Relaxed structures: amorphous In40Ga23W19Zn18 oxide

A learned potential made each cell by melting and quenching, and DFT then relaxed it at 0 K.

A cell of the glass, with its volume free (Ga9In15O64W7Zn7), relaxed in r2SCAN+rVV10:
102
Lattice="11.0418 0 0 0 11.0418 0 0 0 11.0418" pbc="T T T"
O 4.832 5.737 0.066
In 0.109 2.899 0.18
O 9.704 7.759 0.327
In 2.493 10.609 0.327
W 2.938 5.32 0.415
In 8.845 5.921 0.352
In 9.264 9.755 0.732
O 0.425 9.875 0.806
O 3.583 8.889 0.994
W 5.515 9.356 0.995
O 7.214 10.047 1.021
O 8.125 2.715 1.086
O 2.05 3.9 1.16
In 6.036 2.564 1.312
O 7.434 5.565 1.79
Ga 5.558 5.975 1.865
O 5.055 4.182 2.144
O 3.38 6.111 2.062
O 2.299 0.266 2.24
O 0.164 2.185 2.154
O 5.741 7.774 2.165
O 10.137 5.069 2.251
O 4.59 1.665 2.409
O 9.43 10.997 2.391
In 2.454 2.251 2.495
Zn 3.048 7.985 2.516
Zn 0.401 11.03 2.491
In 9.237 2.06 2.807
O 5.194 10.05 2.811
O 11.015 7.643 2.902
Ga 7.672 4.966 3.537
W 10.608 6.073 3.622
O 7.817 3.186 3.786
Ga 5.131 0.633 3.865
Zn 6.393 8.799 3.851
O 6.052 5.712 4.086
Zn 8.545 10.423 4.08
In 4.589 4.093 4.22
O 2.367 8.23 4.188
O 2.718 3.155 4.315
O 0.907 5.224 4.407
O 8.24 8.581 4.368
Zn 0.556 8.88 4.368
O 6.813 0.208 4.537
O 8.989 5.873 4.535
O 0.651 10.749 4.477
O 9.271 1.122 4.79
O 5.42 2.409 5.023
O 3.836 0.297 5.206
O 5.261 8.33 5.36
In 3.492 9.383 5.407
O 10.843 7.533 5.63
Ga 10.849 0.753 5.694
In 7.411 1.894 5.654
Ga 5.53 6.584 5.701
In 1.524 3.814 5.863
O 4.149 5.387 5.907
In 8.754 7.466 6.092
Zn 4.207 1.771 6.404
O 0.048 2.457 6.367
O 7.451 3.789 6.547
O 7.016 6.493 6.802
Ga 1.085 7.343 6.951
O 2.499 8.506 7.02
O 10.524 10.6 7.124
O 1.545 5.493 7.226
O 3.037 3.096 7.302
O 8.235 9.134 7.289
O 8.56 1.176 7.51
O 9.277 5.699 7.545
O 5.794 1.33 7.576
W 7.571 4.896 7.937
In 3.681 5.116 7.926
O 1.849 0.791 7.997
Zn 10.089 2.358 8.131
W 9.001 10.484 8.13
O 5.771 4.859 8.436
O 4.661 10.085 8.397
O 4.282 7.062 8.634
O 0.228 7.366 8.596
Ga 3.431 8.706 8.637
In 11.006 5.311 8.765
O 0.724 3.274 8.879
W 2.323 2.135 8.952
O 8.435 3.591 8.968
W 5.587 0.444 9.132
O 7.265 10.786 9.197
O 4.025 1.663 9.379
O 7.543 6.056 9.7
Ga 5.758 6.612 9.727
O 2.157 9.381 9.721
O 9.734 9.87 9.653
O 3.046 4.337 9.808
O 9.851 1.611 10.061
Ga 8.18 2.289 10.311
O 6.371 1.901 10.351
In 0.471 8.327 10.407
O 10.361 4.748 10.632
O 5.875 8.261 10.611
O 1.765 1.601 10.68
O 1.753 6.508 10.919
O 4.825 10.817 10.956

A cell of the glass, with its volume free (Ga9In15O64W7Zn7), relaxed in r2SCAN+rVV10:
102
Lattice="11.0068 0 0 0 11.0068 0 0 0 11.0068" pbc="T T T"
O 5.884 1.897 0.06
W 2.102 2.901 0.195
O 8.854 3.576 0.327
In 8.173 1.572 0.446
O 2.67 6.83 0.502
O 6.234 8.2 0.506
O 8.897 8.617 0.546
O 2.328 9.864 0.483
Ga 7.679 6.92 0.76
O 6.455 5.481 1.148
O 9.78 0.454 1.183
O 0.643 2.857 1.172
W 0.999 6.697 1.181
O 3.491 3.441 1.256
O 6.939 10.728 1.611
O 4.452 9.543 1.674
O 0.428 8.219 1.883
Zn 5.267 2.139 1.951
O 8.865 6.262 2.105
O 7.239 2.361 2.247
W 2.638 10.47 2.221
O 3.666 0.908 2.308
In 8.119 4.295 2.264
In 9.666 9.604 2.299
O 1.151 5.479 2.45
O 1.025 0.137 2.622
Ga 5.55 6.016 2.61
W 6.106 9.458 2.594
In 10.621 1.675 2.756
O 7.707 8.594 2.942
Ga 3.235 3.889 3.082
O 9.698 3.394 3.344
O 3.882 5.614 3.328
O 5.372 7.737 3.3
O 4.817 3.098 3.62
O 2.739 9.279 3.557
O 9.255 0.254 3.721
Zn 7.663 1.279 3.704
O 1.771 3.165 3.888
Zn 0.111 4.553 3.941
O 6.856 5.352 3.887
O 5.766 10.346 4.092
In 8.426 6.959 4.153
O 9.946 8.651 4.224
In 3.691 7.674 4.578
O 10.235 6.078 4.742
O 0.234 1.519 5.142
In 5.287 4.507 5.072
O 1.865 6.886 5.181
Ga 0.205 7.757 5.26
O 6.96 1.38 5.413
In 9.87 10.545 5.547
O 2.879 0.965 5.692
W 1.705 2.363 5.737
O 0.784 9.614 5.796
O 0.658 4.242 5.986
O 4.43 6.225 5.967
O 8.037 9.59 6.044
O 3.234 3.794 6.131
O 3.973 9.232 6.092
In 5.954 10.103 6.24
Ga 2.174 5.384 6.288
O 8.075 6.573 6.335
Ga 2.441 10.265 6.363
O 8.732 3.463 6.514
O 6.009 3.531 6.732
In 9.853 5.397 6.744
W 7.396 2.315 6.928
O 9.124 0.996 7.099
O 10.694 7.391 7.09
Ga 8.046 8.163 7.237
O 1.355 2.212 7.511
O 6.266 0.622 7.61
O 6.25 8.485 7.67
In 4.941 6.97 7.831
Zn 4.307 3.731 7.86
O 2.059 6.056 7.963
In 10.404 2.396 8.105
In 1.432 8 8.179
O 2.022 10.031 8.164
O 10.108 4.364 8.614
O 8.824 8.92 8.739
Zn 8.972 10.831 8.653
O 4.322 2.096 8.813
O 7.247 2.44 8.782
O 4.721 5.235 8.912
O 3.526 7.804 9.159
W 5.672 1.11 9.426
O 10.471 0.826 9.463
Zn 3.038 5.799 9.693
O 4.926 10.546 9.842
O 7.57 0.233 9.937
In 1.071 10.646 9.927
O 1.917 4.153 9.975
Ga 9.719 7.936 10.027
O 0.439 8.538 9.959
O 8.507 6.442 10.071
Ga 9.492 4.864 10.251
O 2.292 1.312 10.453
In 4.188 8.754 10.789
Zn 7.345 9.59 10.771
O 10.918 6.002 10.917

A cell of the glass, with its volume free (Ga8In14O60W7Zn6), relaxed in r2SCAN+rVV10:
95
Lattice="10.7571 0 0 0 10.7571 0 0 0 10.7571" pbc="T T T"
Zn 8.944 3.287 0.18
O 3.621 7.524 0.347
In 8.484 8.132 0.341
In 10.695 10.58 0.389
In 3.116 1.75 0.849
In 1.054 4.868 0.841
O 6.656 7.146 0.758
O 1.498 8.924 0.959
O 9.512 1.541 1.156
W 6.054 3.5 1.199
O 4.758 5.074 1.234
O 6.738 1.835 1.324
O 10.031 4.155 1.742
Zn 5.006 7.091 1.717
O 1.291 0.638 1.797
O 8.979 9.511 1.841
O 2.157 3.255 2.034
O 4.009 0.358 2.151
O 7.291 4.423 2.212
O 2.124 5.865 2.332
In 8.072 0.704 2.464
In 0.248 2.324 2.536
O 9.216 6.973 2.504
O 4.819 2.97 2.623
In 2.635 9.594 2.639
Ga 3.517 4.55 2.653
Ga 8.892 5.106 2.944
O 4.091 8.091 3.118
Ga 4.871 1.307 3.491
O 0.547 8.585 3.458
W 9.51 8.542 3.561
Zn 1.014 6.372 3.748
O 8.513 2.545 3.802
O 6.508 0.522 3.851
O 4.473 5.18 4.104
O 9.219 10.309 4.142
O 10.47 4.913 4.269
O 7.535 8.308 4.368
O 0.414 2.211 4.569
O 7.863 5.42 4.568
O 2.55 10.094 4.712
In 3.992 7.038 4.904
O 3.941 1.903 4.97
O 2.17 4.166 5.007
O 9.645 7.608 5.196
O 1.779 7.091 5.314
In 7.469 10.192 5.407
In 2.038 1.209 5.509
W 8.054 2.778 5.53
W 0.552 3.912 5.661
W 7.803 6.822 5.665
Zn 1.256 8.903 5.665
O 6.428 3.415 5.818
In 4.327 3.869 5.812
O 6.079 7.003 6.199
Zn 4.05 9.963 6.247
O 8.137 1.214 6.348
O 9.346 3.708 6.353
O 5.899 9.995 6.646
O 3.737 5.721 6.682
O 3.599 8.184 6.717
O 0.994 2.492 6.906
O 0.485 10.029 7.004
O 0.777 5.036 7.134
O 2.996 0.473 7.232
O 8.545 6.232 7.15
Ga 1.991 6.582 7.151
O 8.24 9.278 7.435
O 3.936 3.237 7.751
Ga 4.665 7.038 7.821
O 0.337 7.456 7.827
Ga 10.044 9.028 8.053
Ga 1.658 10.722 8.428
Zn 4.225 1.539 8.498
W 6.611 9.806 8.526
In 10.092 5.811 8.667
O 5.499 8.454 8.832
O 5.823 0.601 8.876
O 5.55 5.753 8.888
O 2.878 6.578 8.863
In 0.982 2.682 8.98
O 2.323 9.167 9.144
O 0.145 0.769 9.263
In 3.96 4.52 9.373
O 10.196 3.94 9.627
O 2.641 1.222 9.67
O 8.576 6.487 9.858
O 10.133 8.975 9.926
O 7.575 9.748 10.037
O 2.146 3.945 10.127
Ga 6.863 5.91 10.142
W 2.096 7.828 10.317
O 7.148 4.05 10.439
O 0.719 6.562 10.453
O 4.739 2.892 10.636

A cell of the glass, with its volume free (Ga8In16O64W7Zn7), relaxed in r2SCAN+rVV10:
102
Lattice="10.9873 0 0 0 10.9873 0 0 0 10.9873" pbc="T T T"
O 9.968 4.853 0.076
O 0.628 2.108 0.242
In 8.112 0.545 0.271
O 6.042 1.155 0.361
Zn 5.819 9.354 0.424
O 2.783 4.479 0.51
In 6.521 3.245 0.573
In 4.312 5.934 0.57
In 0.738 4.325 0.832
O 10.384 9.028 0.991
O 5.764 7.375 1.099
O 7.605 9.731 1.244
O 0.46 6.613 1.257
Ga 1.767 8.196 1.512
O 8.684 6.949 1.596
Ga 3.743 10.842 1.563
O 5.188 4.347 1.742
O 3.122 1.532 1.799
O 3.274 7.161 1.938
O 9.173 1.153 2.023
O 2.144 9.994 1.955
Zn 1.074 1.397 2.069
O 5.045 9.818 2.332
In 3.331 3.447 2.401
W 10.165 7.285 2.559
O 1.181 3.484 2.658
O 7.134 2.818 2.768
Ga 4.939 7.976 2.835
Ga 7.75 9.5 3.07
O 0.83 8.087 3.237
W 8.393 1.755 3.51
Zn 5.901 4.51 3.648
O 10.141 5.851 3.601
O 0.681 0.675 3.747
O 9.298 8.568 3.707
O 5.086 6.353 3.913
O 6.479 8.568 4.042
O 8.046 0.036 4.126
Zn 3.018 6.662 4.099
In 1.773 9.885 4.082
O 9.791 2.654 4.181
O 3.481 8.488 4.249
O 4.235 3.592 4.358
In 0.27 4.266 4.422
O 2.179 5.13 4.639
O 7.269 4.946 4.939
O 3.236 10.908 5.314
O 7.491 2.102 5.432
In 6.675 6.873 5.38
In 4.863 9.581 5.372
O 1.546 2.902 5.588
In 0.195 1.108 5.717
O 0.527 9.994 5.803
W 3.143 3.825 5.898
In 10.025 8.704 5.882
O 6.11 0.062 6.025
Ga 8.156 3.729 5.98
O 9.902 4.34 6.094
O 0.339 7.001 6.358
O 8.573 7.268 6.395
O 5.565 8.099 6.649
O 9.408 1.211 6.747
W 7.678 0.523 6.789
Ga 3.016 0.713 6.908
O 3.722 2.397 6.852
O 5.102 4.487 6.888
Ga 9.901 5.985 6.886
O 8.352 9.796 6.99
O 2.728 5.031 7.179
O 1.309 0.971 7.618
Zn 1.781 6.86 7.646
O 7.571 3.76 7.814
O 6.657 6.318 8.061
O 3.272 8.015 8.194
Zn 7.899 8.193 8.173
O 3.955 10.903 8.246
O 7.051 0.904 8.42
W 5.995 4.621 8.414
Ga 5.06 7.53 8.37
O 9.442 5.737 8.602
O 0.063 8.69 8.633
O 10.701 2.791 8.782
Zn 2.824 4.583 9.29
O 1.399 5.823 9.278
W 0.983 1.743 9.418
O 2.533 2.614 9.359
O 4.541 5.771 9.399
In 2.774 9.562 9.435
In 5.122 1.043 9.499
O 5.333 3.198 9.472
In 9.016 3.896 9.487
O 6.296 8.415 9.546
O 9.062 8.087 9.937
O 9.553 10.891 9.91
O 1.111 10.871 9.984
In 10.704 6.585 10.054
W 10.633 9.47 10.223
O 7.044 5.011 10.317
O 1.467 8.465 10.668
O 8.273 2.524 10.765
O 4.188 10.33 10.774
In 7.469 7.008 10.88

A cell of the glass, with its volume free (Ga9In15O64W7Zn7), relaxed in r2SCAN+rVV10:
102
Lattice="10.9887 0 0 0 10.9887 0 0 0 10.9887" pbc="T T T"
O 10.777 4.428 0.092
O 3.525 3.356 0.187
In 3.413 5.38 0.207
O 7.965 4.005 0.281
O 3.432 0.787 0.368
O 7.431 6.606 0.76
W 9.263 10.605 1.039
O 0.951 1.527 1.182
O 5.024 7.681 1.175
O 1.903 9.23 1.222
O 10.638 6.958 1.365
Ga 4.997 0.884 1.486
Ga 2.473 2.488 1.523
O 8.446 9.159 1.631
O 6.21 2.5 1.679
O 2.311 6.757 1.702
O 8.779 1.245 1.824
Ga 0.073 5.148 1.763
O 4.362 5.143 2.016
O 1.686 4.196 2.125
In 8.06 3.613 2.291
In 8.77 7.136 2.327
O 10.605 10.39 2.506
O 6.118 10.86 2.498
O 3.864 2.004 2.667
W 2.533 8.405 2.728
Ga 4.955 3.523 2.756
O 9.518 5.001 2.822
Zn 5.436 6.502 2.878
O 3.881 9.478 3.081
Ga 2.738 5.343 3.25
Zn 7.58 0.804 3.413
O 6.932 7.521 3.423
O 6.437 4.581 3.462
O 3.502 7.011 3.905
O 1.263 8.855 3.884
O 10.629 1.577 4.042
O 1.007 5.845 4.022
In 5.773 9.57 4.102
W 0.335 10.91 4.114
O 7.988 2.613 4.258
O 3.818 4.224 4.314
O 9.366 7.128 4.445
O 2.03 0.384 4.554
O 7.585 10.405 4.735
Ga 6.776 3.787 5.101
W 10.656 6.091 5.169
O 4.536 10.866 5.446
In 7.251 7.064 5.453
O 10.436 10.208 5.456
In 9.628 2.503 5.582
O 5.507 8.167 5.636
O 9.94 4.568 5.777
Zn 3.773 7.498 5.805
O 5.6 2.764 6.07
Ga 3.95 3.772 6.073
W 3.166 0.506 6.348
O 2.74 2.344 6.28
O 7.162 5.149 6.261
O 0.18 7.129 6.488
O 1.728 4.699 6.641
In 8.378 10.144 6.593
O 0.237 2.006 6.866
O 8.21 8.066 6.928
O 1.964 10.318 6.905
O 8.542 1.415 6.961
O 4.418 5.175 7.215
Zn 6.473 1.539 7.375
O 2.764 7.743 7.364
W 1.251 3.312 7.739
In 0.771 8.793 7.763
O 6.77 10.709 7.907
O 4.004 0.767 7.963
Zn 2.728 5.879 8.009
O 9.938 9.91 8.077
In 6.301 4.835 8.205
In 10.061 0.932 8.492
O 10.941 4.165 8.57
O 2.778 3.409 8.717
In 8.916 7.531 8.745
O 6.093 2.872 8.932
O 8.232 5.517 8.917
Zn 3.507 8.465 9.046
O 10.859 7.399 9.175
O 0.955 1.527 9.312
O 1.853 9.308 9.555
Ga 6.56 10.201 9.635
In 4.148 2.001 9.677
O 9.274 2.418 9.746
O 2.563 6.598 9.846
O 5.168 8.857 9.818
Ga 9.291 4.376 9.938
O 5.393 5.958 9.907
O 7.505 8.48 9.977
O 8.184 0.02 10.54
O 5.77 0.717 10.565
In 7.318 2.135 10.641
Zn 0.106 2.561 10.816
W 6.119 7.382 10.798
In 1.627 10.961 10.817
In 0.959 7.732 10.891
O 10.615 10.203 10.901

A cell of the glass, with its volume free (Ga9In15O63W7Zn6), relaxed in r2SCAN+rVV10:
100
Lattice="10.9834 0 0 0 10.9834 0 0 0 10.9834" pbc="T T T"
O 7.112 9.393 0.068
O 5.278 3.833 0.489
Ga 7.048 3.381 0.629
In 1.668 10.389 0.801
Zn 10.557 7.623 1.167
Ga 4.093 7.815 1.17
O 10.391 4.76 1.276
O 8.488 7.365 1.267
O 8.484 0.176 1.362
Zn 4.116 4.876 1.488
O 2.281 4.082 1.621
O 3.546 0.564 1.678
In 9.486 2.061 1.821
Zn 7.237 8.685 2.042
O 2.846 9.026 1.991
O 0.242 0.302 2.095
O 1.087 6.568 2.138
O 5.339 9.033 2.12
O 7.88 3.417 2.248
In 8.517 5.424 2.194
W 0.867 4.76 2.421
O 3.879 6.474 2.398
Ga 9.615 10.306 2.645
O 10.47 8.685 2.814
W 4.424 10.519 2.814
O 10.857 3.142 3.036
Zn 2.363 7.532 3.337
O 5.86 0.439 3.384
O 7.087 6.379 3.495
O 8.05 9.399 3.629
O 9.35 0.855 3.769
O 9.847 5.862 3.811
In 0.576 1.387 3.86
O 2.495 2.025 4.333
O 1.367 4.787 4.251
O 3.547 10.189 4.344
O 4.981 4.89 4.49
In 9.37 7.885 4.46
In 7.561 0.195 4.758
In 3.547 3.598 5.076
W 6.357 5.935 5.086
Ga 10.674 4.851 5.157
O 2.503 7.605 5.263
O 0.577 0.603 5.717
O 9.605 3.53 5.803
O 5.417 7.254 5.84
O 10.811 8.677 5.788
O 7.326 1.878 6.002
O 8.018 7.246 5.992
In 4.106 8.877 5.977
O 7.18 4.702 6.064
In 2.556 1.06 6.246
O 4.369 2.112 6.335
O 5.913 10.107 6.271
Ga 1.08 7.463 6.419
O 8.684 10.293 6.364
Ga 10.493 10.367 6.507
O 10.92 6.014 6.563
O 2.377 4.148 6.724
O 2.99 10.232 7.048
W 8.305 3.125 7.081
In 7.383 8.947 7.32
In 5.794 1.008 7.399
Zn 9.164 6.413 7.414
O 9.279 1.908 7.925
O 3.738 7.896 7.964
O 1.874 1.83 8.122
O 6.734 2.949 8.206
O 8.758 4.666 8.177
O 1.145 8.036 8.224
O 0.252 10.487 8.245
W 1.919 3.911 8.447
Ga 2.005 9.671 8.461
O 4.723 5.297 8.701
O 6.248 7.631 8.677
O 8.813 7.959 8.697
O 7.033 10.78 8.79
O 0.196 3.587 8.872
O 1.89 5.617 8.963
O 4.637 1.335 9.153
W 4.587 6.984 9.219
Zn 10.26 9.065 9.334
In 10.782 1.421 9.362
In 5.15 3.323 9.452
Ga 2.89 1.171 9.651
O 3.05 3.372 9.77
Ga 1.265 7.135 9.915
O 2.88 10.235 9.945
O 9.411 10.777 9.984
In 9.752 4.545 10.13
O 10.565 6.472 10.327
In 7.607 7.198 10.348
W 7.697 0.033 10.51
O 3.115 7.286 10.508
O 1.362 1.239 10.725
O 9.535 2.541 10.774
O 0.567 8.777 10.827
O 6.871 1.65 10.875
O 7.812 5.038 10.95
O 5.475 7.136 10.976
